Relaxed structures: Ia-3 Dy2O3(110) on R3m GeTe(11-20)

2 cells of Dy2O3(110) on 6 of GeTe(11-20), with [001] along [0001]; the film is strained by +1.7% and −3.2% in the plane and +0.5% along its normal. The learned potential PET-MAD placed the film on the substrate, for up to three pairs of terminations. DFT then relaxed up to 6 Å on each side of the interface, with the rest of the substrate held and the rest of the film rigid, and the same atoms of each slab alone.

The strained slab of Ia-3 Dy2O3(110) alone (80 Dy and 120 O atoms), relaxed in r2SCAN+rVV10:
200
Lattice="8.92 6.0019 0 -8.077 12.0039 0 0 0 30.72" pbc="T T F"
O -0.061 7.594 6.696
O 0.361 16.597 6.696
O 6.365 7.329 6.776
O -2.134 10.33 6.776
Dy -2.243 3.489 6.88
O 2.343 4.917 6.883
O -2.506 5.653 6.934
Dy -1.822 12.492 6.88
O 2.764 13.919 6.883
O -2.085 14.656 6.934
Dy -0.386 0.708 7.099
Dy 4.109 3.761 7.11
Dy -4.39 6.762 7.11
Dy 0.035 9.711 7.099
Dy 1.921 6.991 7.285
O 2.184 9.261 7.31
Dy -6.577 9.992 7.285
O -6.314 12.262 7.31
O -0.282 3.006 7.364
O 0.139 12.009 7.365
Dy -1.274 6.874 8.399
Dy -0.852 15.877 8.398
O 3.059 2.752 8.635
O 3.481 11.754 8.635
Dy 1.16 3.95 8.726
O 5.1 4.764 8.696
O -3.399 7.765 8.696
O 5.631 9.258 8.717
O -2.867 12.259 8.718
Dy 1.582 12.953 8.726
Dy 5.618 6.95 8.831
Dy -2.881 9.951 8.831
O 7.727 6.046 9.014
O 0.754 6.131 8.966
O 3.432 7.273 8.978
O -0.772 9.047 9.014
O -5.066 10.274 8.978
O 1.176 15.134 8.966
Dy 3.403 9.553 9.087
Dy -5.096 12.554 9.087
O -0.206 3.084 10.367
O -1.986 5.972 10.442
O 0.215 12.087 10.367
O -1.564 14.974 10.442
Dy 4.277 3.577 10.48
Dy -4.222 6.578 10.48
O 1.904 9.006 10.642
O -6.594 12.007 10.642
Dy -2.341 3.765 10.729
Dy 2.09 6.747 10.72
Dy -6.409 9.748 10.72
Dy -1.919 12.768 10.729
O 2.286 4.499 10.768
O 2.708 13.502 10.768
Dy -0.486 0.932 10.97
O 6.203 7.552 10.957
Dy -0.064 9.935 10.971
O -2.295 10.553 10.957
O 4.43 10.458 11.051
O -4.069 13.459 11.051
Dy 0.765 3.934 12.33
Dy 1.187 12.937 12.33
O 4.943 4.429 12.421
O -3.556 7.43 12.421
O 3.456 7.387 12.405
O -5.043 10.388 12.405
O 0.773 6.244 12.491
O 1.194 15.247 12.491
Dy -1.431 6.556 12.584
Dy 3.056 9.576 12.584
Dy -5.442 12.577 12.584
Dy -1.009 15.559 12.584
O -1.425 4.261 12.747
O 7.606 5.716 12.679
O -0.892 8.717 12.679
O -1.004 13.264 12.747
O 0.754 1.768 12.762
Dy 5.467 6.578 12.839
Dy -3.031 9.579 12.839
O 1.175 10.771 12.762
O 4.366 10.53 14.133
O -4.132 13.531 14.133
O 1.94 4.253 14.219
Dy 2.206 6.562 14.205
Dy -6.292 9.563 14.205
O 2.361 13.256 14.219
O 6.569 7.778 14.379
O -1.929 10.779 14.379
Dy -0.334 0.754 14.462
Dy 4.124 3.756 14.461
Dy -4.375 6.757 14.461
O 2.101 8.735 14.548
Dy 0.087 9.757 14.462
O -6.397 11.736 14.548
Dy -2.459 3.951 14.72
O -2.191 6.259 14.704
Dy -2.037 12.954 14.72
O -1.77 15.262 14.704
O 4.302 5.983 14.791
O -4.196 8.984 14.791
Dy 3.205 9.937 16.086
Dy -5.294 12.938 16.086
O 0.641 1.796 16.246
O 7.493 5.742 16.162
O 1.174 6.251 16.178
O -1.006 8.744 16.162
O 1.062 10.799 16.246
O 1.595 15.253 16.178
Dy 1.181 3.956 16.34
Dy 5.613 6.936 16.341
Dy -2.886 9.937 16.341
Dy 1.602 12.959 16.34
O -1.025 4.268 16.434
O -0.603 13.271 16.434
O 3.305 3.083 16.503
O 5.213 9.126 16.52
O -3.285 12.127 16.52
O 3.727 12.086 16.503
Dy -1.017 6.576 16.595
Dy -0.596 15.579 16.595
O 4.235 6.08 17.888
O -4.263 9.081 17.888
Dy -0.194 0.586 17.96
O 2.466 8.969 17.976
Dy 0.228 9.589 17.96
O -6.032 11.97 17.976
O -2.542 6.006 18.134
O -2.121 15.009 18.134
Dy -2.355 3.754 18.219
Dy 2.104 6.757 18.219
Dy -6.395 9.758 18.219
Dy -1.934 12.757 18.219
O 6.752 7.503 18.306
O -1.747 10.504 18.306
Dy 3.982 3.924 18.475
O 1.743 4.545 18.459
Dy -4.517 6.925 18.475
O -0.027 7.433 18.549
O 2.164 13.548 18.459
O 0.395 16.436 18.549
Dy 5.199 6.926 19.841
Dy -3.299 9.927 19.841
O 0.49 1.461 19.918
O -0.991 4.396 19.902
O 0.912 10.464 19.918
O -0.569 13.399 19.902
O 5.22 9.254 19.978
O -3.278 12.255 19.978
Dy -1.41 6.593 20.099
Dy 3.027 9.561 20.081
Dy -5.472 12.562 20.081
Dy -0.988 15.596 20.099
O 3.145 2.717 20.21
O 3.566 11.72 20.21
Dy 1.032 3.587 20.325
O 5.197 4.757 20.283
O 3.006 7.254 20.299
O -3.302 7.758 20.283
O -5.492 10.255 20.299
Dy 1.453 12.59 20.325
Dy -2.254 3.6 21.692
O 6.423 7.289 21.665
O -0.078 7.559 21.671
O -2.075 10.29 21.665
Dy -1.833 12.603 21.692
O 0.343 16.562 21.671
O 2.118 4.771 21.94
O 2.539 13.774 21.94
Dy -0.328 0.782 21.991
Dy 0.093 9.785 21.991
Dy 4.171 3.739 22.107
O -2.31 5.754 22.055
Dy -4.328 6.74 22.107
O -1.888 14.756 22.055
O 2.293 9.3 22.216
O -6.205 12.301 22.216
O -0.164 3.017 22.334
O 0.258 12.02 22.334
Dy 2.031 6.954 22.377
Dy -6.468 9.955 22.377
Dy -1.196 7.081 23.533
Dy -0.775 16.084 23.533
O 5.233 4.901 23.565
O -3.265 7.902 23.565
O 5.58 9.286 23.584
O -2.919 12.287 23.584
Dy 1.153 3.976 23.711
Dy 5.672 6.984 23.713
Dy -2.827 9.985 23.713
Dy 1.574 12.979 23.711
O 2.913 2.751 23.809
O 3.334 11.754 23.809
O 3.483 7.42 23.931
Dy 3.549 9.59 23.947
O -5.015 10.421 23.931
Dy -4.949 12.591 23.947
O 0.61 5.987 24.034
O 7.75 6.211 23.953
O -0.748 9.212 23.953
O 1.031 14.99 24.034

The interface (80 Dy, 66 Ge, 120 O and 66 Te atoms), relaxed in r2SCAN+rVV10:
332
Lattice="8.92 6.0019 0 -8.077 12.0039 0 0 0 56" pbc="T T F"
Te -0.215 2.761 7.59
Te 4.105 2.761 7.59
Te -4.253 8.763 7.59
Te 0.066 8.763 7.59
Te 4.386 8.762 7.59
Te 0.347 14.765 7.59
Ge -0.019 6.07 7.86
Ge 4.301 6.07 7.86
Ge 8.62 6.07 7.86
Ge -4.057 12.072 7.86
Ge 0.262 12.072 7.86
Ge 4.582 12.072 7.86
Ge 2.08 2.937 9.471
Ge -1.959 8.939 9.471
Ge 2.361 8.939 9.471
Ge 6.68 8.939 9.471
Ge -1.678 14.941 9.471
Ge 2.642 14.941 9.471
Te -2.236 5.783 9.664
Te 2.084 5.783 9.664
Te 6.403 5.783 9.664
Te -6.274 11.785 9.664
Te -1.955 11.785 9.664
Te 2.365 11.785 9.664
Te -0.178 2.795 11.857
Te 4.142 2.795 11.857
Ge 0.194 6.08 11.936
Ge 4.514 6.08 11.936
Ge 8.833 6.08 11.936
Te -4.216 8.797 11.857
Te 0.103 8.797 11.857
Te 4.423 8.797 11.857
Ge -3.844 12.082 11.936
Ge 0.475 12.082 11.936
Ge 4.795 12.082 11.936
Te 0.384 14.798 11.857
Ge 2.281 2.988 13.921
Te -2.186 5.795 13.921
Te 2.133 5.795 13.921
Te 6.453 5.795 13.921
Ge -1.757 8.99 13.921
Ge 2.562 8.99 13.921
Ge 6.882 8.99 13.921
Te -6.225 11.797 13.921
Te -1.905 11.797 13.921
Te 2.414 11.797 13.921
Ge -1.476 14.992 13.921
Ge 2.843 14.992 13.921
Te -0.167 2.794 16.009
Te 4.152 2.794 16.009
Ge 0.262 5.989 16.009
Ge 4.582 5.989 16.009
Ge 8.901 5.989 16.009
Te -4.206 8.796 16.009
Te 0.114 8.796 16.009
Te 4.433 8.796 16.009
Ge -3.776 11.991 16.009
Ge 0.543 11.991 16.009
Ge 4.863 11.991 16.009
Te 0.395 14.798 16.009
Ge 2.281 2.988 18.097
Te -2.186 5.795 18.097
Te 2.133 5.795 18.097
Te 6.453 5.795 18.097
Ge -1.757 8.99 18.097
Ge 2.562 8.99 18.097
Ge 6.882 8.99 18.097
Te -6.225 11.797 18.097
Te -1.905 11.797 18.097
Te 2.414 11.797 18.097
Ge -1.476 14.992 18.097
Ge 2.843 14.992 18.097
Te -0.167 2.794 20.185
Te 4.152 2.794 20.185
Ge 0.262 5.989 20.185
Ge 4.582 5.989 20.185
Ge 8.901 5.989 20.185
Te -4.206 8.796 20.185
Te 0.114 8.796 20.185
Te 4.433 8.796 20.185
Ge -3.776 11.991 20.185
Ge 0.543 11.991 20.185
Ge 4.863 11.991 20.185
Te 0.395 14.798 20.185
Ge 2.281 2.988 22.274
Te -2.186 5.795 22.274
Te 2.133 5.795 22.274
Te 6.453 5.795 22.274
Ge -1.757 8.99 22.274
Ge 2.562 8.99 22.274
Ge 6.882 8.99 22.274
Te -6.225 11.797 22.274
Te -1.905 11.797 22.274
Te 2.414 11.797 22.274
Ge -1.476 14.992 22.274
Ge 2.843 14.992 22.274
Ge 4.763 12.071 24.198
Ge 0.23 5.947 24.303
Ge 4.577 6.056 24.322
Te -4.214 8.793 24.318
Te 0.094 8.775 24.313
Te 4.455 8.779 24.313
Ge 0.349 12.003 24.258
Ge -3.772 12.062 24.348
Te 0.357 14.782 24.331
Te -0.179 2.798 24.375
Te 4.12 2.798 24.43
Ge 8.87 6.018 24.356
Ge 2.44 8.928 26.447
Ge -1.835 9.01 26.439
Te -6.261 11.835 26.377
Te -2.258 5.734 26.463
Te 2.041 5.795 26.456
Te 2.37 11.805 26.458
Ge -1.55 14.956 26.472
Ge 2.726 14.967 26.532
Ge 2.228 2.958 26.617
Te -1.905 11.803 26.576
Te 6.5 5.765 26.719
Ge 6.739 8.858 26.673
Ge -0.034 6.064 28.182
Ge 4.542 11.533 28.238
Ge 8.855 6.046 28.321
Te 0.095 8.759 28.339
Ge 0.282 11.982 28.288
Te 4.324 8.785 28.353
Te 0.398 14.692 28.401
Te -4.33 8.707 28.515
Te 4.21 2.946 28.612
Te -0.362 2.678 28.769
Ge 5.08 5.501 29.396
Ge -5.291 10.947 29.747
O 6.253 5.143 30.79
O -3.816 11.232 30.928
Dy 2.006 4.711 31.008
O -6.285 10.045 31.049
Dy 2.593 13.667 31.002
O 2.062 6.91 31.178
O -2.231 8.127 31.156
O 4.986 8.29 31.244
Dy 0.324 16.263 31.241
Dy -0.128 7.294 31.315
Dy 4.372 10.328 31.319
O 2.594 11.571 31.331
Dy -4.169 13.44 31.351
Dy -1.741 10.202 31.469
O 2.178 2.603 31.564
O 0.027 5.026 31.573
Dy 6.888 7.364 31.569
O -0.081 0.271 31.686
O 0.249 9.37 31.657
O 0.685 14.091 31.709
O -3.238 5.301 32.716
Dy 3.528 7.358 32.702
O -2.776 14.31 32.692
O 3.282 5.031 32.798
O -5.24 8.068 32.838
Dy -4.969 10.342 32.889
Dy 1.355 10.616 32.981
O -0.71 11.583 32.962
Dy 0.98 1.557 33.083
O -1.018 2.565 33.056
Dy 5.42 4.522 33.112
Dy -3.044 7.519 33.084
O 3.386 9.559 33.13
O -5.017 12.521 33.19
O -0.495 16.053 33.309
Dy -1.131 4.737 33.389
O 5.715 6.692 33.359
O -0.908 7.018 33.414
O -2.89 9.797 33.364
Dy -0.682 13.729 33.372
Dy 4.484 10.723 34.725
O -0.113 0.549 34.838
O 2.524 7.058 34.774
O 0.312 9.574 34.797
O -6.018 10.057 34.798
Dy -3.984 13.737 34.758
O 1.987 2.596 34.909
Dy 2.493 4.775 34.945
O 2.368 11.606 34.88
Dy 6.932 7.723 34.986
Dy -1.555 10.734 34.96
Dy 2.904 13.742 34.977
O 4.644 3.885 35.098
O 0.31 5.06 35.096
O -3.904 6.853 35.14
O 0.709 14.081 35.093
O -2.414 3.908 35.157
Dy 0.324 7.393 35.222
O -1.971 12.926 35.156
Dy 0.704 16.391 35.221
O 5.545 6.881 36.514
O -2.953 9.882 36.514
Dy 1.115 1.385 36.586
O 3.775 9.765 36.601
Dy 1.536 10.388 36.586
O -4.724 12.766 36.601
Dy -1.047 4.552 36.844
O -1.234 6.804 36.76
Dy 3.413 7.555 36.843
Dy -5.086 10.556 36.843
Dy -0.626 13.554 36.844
O -0.813 15.807 36.76
O -0.859 2.301 36.929
O -0.438 11.304 36.929
Dy 5.29 4.723 37.101
O 3.051 5.344 37.086
Dy -3.208 7.724 37.101
O -5.448 8.345 37.086
O 1.282 8.228 37.172
O -7.216 11.229 37.172
O 0.303 5.182 38.543
Dy 6.532 7.733 38.467
Dy -1.966 10.734 38.467
O 0.725 14.185 38.543
O 1.792 2.224 38.559
O -2.379 4.041 38.628
O 2.213 11.227 38.559
O -1.958 13.044 38.628
Dy -0.094 7.373 38.722
Dy 4.336 10.356 38.721
Dy -4.163 13.357 38.721
Dy 0.328 16.376 38.722
O 4.456 3.514 38.816
O -4.042 6.515 38.816
O 6.526 5.567 38.901
O 4.344 8.06 38.884
O -1.972 8.568 38.901
O -4.154 11.061 38.884
Dy 2.316 4.376 38.976
Dy 2.737 13.379 38.976
Dy -0.945 4.358 40.341
O 1.218 8.327 40.27
O -7.28 11.328 40.27
Dy -0.523 13.361 40.341
O -1.213 2.051 40.358
O -0.791 11.054 40.358
O 3.418 5.574 40.515
O -5.08 8.575 40.515
Dy 0.972 1.553 40.6
Dy 5.434 4.553 40.601
Dy -3.064 7.554 40.601
Dy 1.393 10.556 40.6
O -1.049 6.532 40.687
O -0.627 15.535 40.687
O 3.579 10.057 40.841
O -4.92 13.058 40.841
O 1.149 3.782 40.93
Dy 3.31 7.749 40.857
Dy -5.188 10.75 40.857
O 1.57 12.784 40.93
Dy 0.053 7.732 42.224
Dy 0.475 16.735 42.224
O 4.339 3.539 42.299
O -1.98 4.048 42.315
O -4.159 6.54 42.299
O -1.558 13.051 42.315
O 6.409 5.594 42.385
O -2.089 8.595 42.385
Dy 2.462 4.734 42.478
Dy 6.95 7.753 42.478
Dy -1.548 10.754 42.478
Dy 2.884 13.737 42.478
O 0.154 0.881 42.641
O 4.745 8.068 42.572
O 0.575 9.884 42.641
O -3.753 11.069 42.572
O 2.064 6.927 42.656
O -6.435 9.927 42.656
Dy 4.752 10.374 42.733
Dy -3.746 13.375 42.733
O 1.094 3.854 44.012
O 1.515 12.857 44.012
Dy 5.584 4.381 44.102
O -0.684 6.757 44.104
Dy -2.914 7.383 44.102
O -0.263 15.76 44.104
Dy -1.055 4.545 44.338
O 3.228 9.811 44.297
O -5.271 12.812 44.297
Dy -0.634 13.548 44.338
O 3.616 5.308 44.421
Dy 3.431 7.563 44.351
O -4.883 8.309 44.421
Dy -5.068 10.564 44.351
Dy 0.822 1.727 44.591
O -1.414 2.337 44.632
Dy 1.243 10.729 44.591
O -0.992 11.34 44.632
O -3.195 5.221 44.706
O -2.773 14.224 44.706
Dy 2.122 4.752 45.989
Dy 2.544 13.755 45.989
O 6.29 5.262 46.055
O 2.085 7.042 46.089
O 4.766 8.187 46.102
O -2.208 8.263 46.055
O -6.414 10.043 46.089
O -3.732 11.188 46.102
Dy -0.1 7.364 46.242
Dy 0.321 16.367 46.242
O -0.008 0.544 46.386
O 2.041 2.561 46.436
O -0.108 5.044 46.351
O 0.414 9.547 46.386
Dy 4.364 10.367 46.351
O 2.462 11.564 46.436
Dy -4.134 13.368 46.351
O 0.313 14.047 46.351
Dy 6.788 7.439 46.674
Dy -1.71 10.44 46.674
O -3.151 5.313 47.746
O -2.729 14.316 47.746
O 3.328 5.063 47.771
Dy 3.591 7.321 47.803
O -5.17 8.064 47.771
Dy -4.907 10.322 47.803
Dy 0.988 1.554 47.978
Dy 5.479 4.601 47.987
Dy -3.02 7.602 47.987
Dy 1.41 10.557 47.978
O -0.886 2.659 48.168
Dy -1.172 4.82 48.194
O 3.161 9.397 48.203
O -0.465 11.662 48.168
O -5.338 12.398 48.203
Dy -0.75 13.823 48.194
O -0.85 6.969 48.301
O -0.429 15.972 48.301
O 5.575 6.722 48.375
O -2.924 9.723 48.375

The strained slab of Ia-3 Dy2O3(110) alone (80 Dy and 120 O atoms), relaxed in r2SCAN+rVV10:
200
Lattice="8.92 6.0019 0 -8.077 12.0039 0 0 0 30.72" pbc="T T F"
O 4.892 8.318 6.715
O -3.607 11.319 6.715
Dy 1.988 4.735 6.785
O 6.258 5.106 6.777
O 2.033 6.911 6.81
O -2.241 8.107 6.777
O -6.466 9.912 6.809
Dy 2.409 13.738 6.785
O 2.179 2.564 6.937
O 2.601 11.567 6.937
Dy -0.16 7.33 7.026
Dy 4.361 10.341 7.032
Dy -4.138 13.342 7.032
Dy 0.261 16.333 7.026
O -0.139 0.404 7.182
O -0.033 5.025 7.165
Dy 6.709 7.232 7.218
O 0.283 9.407 7.181
Dy -1.79 10.233 7.218
O 0.388 14.028 7.165
O -3.238 5.299 8.397
Dy 3.49 7.368 8.358
Dy -5.009 10.369 8.358
O -2.817 14.302 8.397
O 3.219 5.026 8.519
O -5.28 8.027 8.519
Dy 0.922 1.591 8.62
Dy 1.344 10.594 8.62
O -1.1 2.561 8.675
Dy 5.42 4.53 8.743
Dy -3.079 7.532 8.743
O -0.678 11.564 8.675
O 3.405 9.559 8.789
O -5.094 12.56 8.789
Dy -1.154 4.717 9.044
Dy -0.732 13.72 9.044
O 5.597 6.75 9.059
O -0.909 7.032 9.059
O -2.901 9.751 9.059
O -0.487 16.035 9.059
O -0.102 0.561 10.439
O 2.506 7.071 10.427
O 0.32 9.563 10.439
O -5.993 10.072 10.427
Dy 4.483 10.737 10.403
Dy -4.016 13.738 10.403
O 1.95 2.602 10.526
O 2.371 11.605 10.526
Dy 2.487 4.763 10.644
Dy 6.934 7.729 10.633
Dy -1.565 10.729 10.633
Dy 2.908 13.766 10.644
O 0.292 5.067 10.74
O 0.713 14.07 10.74
O -2.413 3.916 10.82
O 4.604 3.854 10.803
O -3.894 6.855 10.803
O -1.991 12.919 10.82
Dy 0.319 7.393 10.888
Dy 0.74 16.396 10.888
Dy 1.113 1.393 12.244
O 5.544 6.889 12.172
O -2.955 9.89 12.172
Dy 1.535 10.396 12.244
O 3.773 9.773 12.259
O -4.725 12.774 12.259
O -1.236 6.813 12.418
O -0.814 15.816 12.418
Dy -1.048 4.56 12.502
Dy 3.412 7.563 12.501
Dy -5.087 10.564 12.501
Dy -0.627 13.563 12.502
O -0.861 2.309 12.587
O -0.439 11.312 12.587
O 3.05 5.353 12.744
O -5.449 8.354 12.744
Dy 5.289 4.731 12.759
Dy -3.21 7.732 12.759
O 1.281 8.236 12.83
O -7.217 11.237 12.83
Dy 6.531 7.741 14.125
Dy -1.968 10.742 14.125
O 1.79 2.232 14.217
O 0.302 5.19 14.201
O 2.212 11.235 14.217
O 0.723 14.193 14.201
O -2.381 4.049 14.286
O -1.959 13.052 14.286
Dy -0.095 7.381 14.38
Dy 4.335 10.364 14.379
Dy -4.164 13.365 14.379
Dy 0.327 16.384 14.38
O 4.455 3.522 14.474
O -4.044 6.523 14.474
O 4.343 8.068 14.542
O -4.156 11.069 14.542
Dy 2.314 4.385 14.634
O 6.525 5.575 14.559
O -1.974 8.576 14.559
Dy 2.736 13.388 14.634
O 1.217 8.335 15.928
O -7.282 11.336 15.928
O -1.214 2.059 16.016
Dy -0.946 4.366 15.999
O -0.793 11.062 16.016
Dy -0.525 13.369 15.999
O 3.417 5.582 16.173
O -5.082 8.583 16.173
Dy 0.971 1.562 16.258
Dy 5.433 4.561 16.259
O -1.05 6.54 16.345
Dy -3.066 7.562 16.259
Dy 1.392 10.565 16.258
O -0.629 15.543 16.345
Dy 3.309 7.758 16.515
O 3.578 10.065 16.499
Dy -5.19 10.759 16.515
O -4.921 13.066 16.499
O 1.147 3.79 16.588
O 1.569 12.793 16.588
Dy 0.052 7.74 17.882
Dy 0.473 16.743 17.882
O 4.338 3.547 17.957
O -1.981 4.057 17.973
O 6.408 5.602 18.043
O -4.161 6.548 17.957
O -2.091 8.603 18.043
O -1.56 13.059 17.973
Dy 2.461 4.742 18.136
Dy 6.949 7.761 18.136
Dy -1.55 10.762 18.136
Dy 2.882 13.745 18.136
O 4.744 8.076 18.23
O -3.755 11.077 18.23
O 0.152 0.889 18.299
O 2.062 6.935 18.314
O -6.436 9.936 18.314
O 0.574 9.892 18.299
Dy 4.751 10.382 18.391
Dy -3.748 13.383 18.391
O 1.092 3.862 19.67
O 1.514 12.865 19.67
Dy 5.583 4.39 19.76
O -0.686 6.765 19.762
Dy -2.916 7.391 19.76
O -0.264 15.768 19.762
Dy -1.057 4.553 19.996
Dy 3.429 7.571 20.009
O 3.227 9.82 19.955
Dy -5.069 10.572 20.009
O -5.272 12.821 19.955
Dy -0.635 13.556 19.996
O 3.614 5.316 20.079
O -4.884 8.317 20.079
Dy 0.82 1.735 20.249
Dy 1.242 10.738 20.249
O -1.415 2.345 20.29
O -0.994 11.348 20.29
O -3.196 5.23 20.363
O -2.775 14.232 20.363
Dy 2.121 4.761 21.647
Dy 2.542 13.764 21.647
O 6.289 5.27 21.713
O 2.083 7.05 21.747
O -2.21 8.271 21.713
O -6.415 10.051 21.747
O 4.765 8.195 21.759
O -3.734 11.196 21.759
Dy -0.101 7.372 21.9
Dy 0.32 16.375 21.9
O -0.009 0.552 22.044
O -0.11 5.052 22.009
O 0.412 9.555 22.044
Dy 4.363 10.375 22.009
Dy -4.136 13.376 22.009
O 0.312 14.055 22.009
O 2.04 2.569 22.094
O 2.461 11.572 22.094
Dy 6.787 7.447 22.332
Dy -1.712 10.448 22.332
O 3.327 5.072 23.429
O -3.152 5.321 23.404
O -5.172 8.073 23.429
O -2.731 14.324 23.404
Dy 3.59 7.329 23.461
Dy -4.909 10.33 23.461
Dy 0.987 1.562 23.636
Dy 5.477 4.609 23.645
Dy -3.021 7.61 23.645
Dy 1.408 10.565 23.636
O -0.887 2.667 23.826
O -0.466 11.67 23.826
Dy -1.173 4.828 23.852
O 3.159 9.405 23.861
O -5.339 12.406 23.861
Dy -0.752 13.831 23.852
O 5.573 6.73 24.033
O -0.851 6.977 23.959
O -2.925 9.731 24.033
O -0.43 15.98 23.959
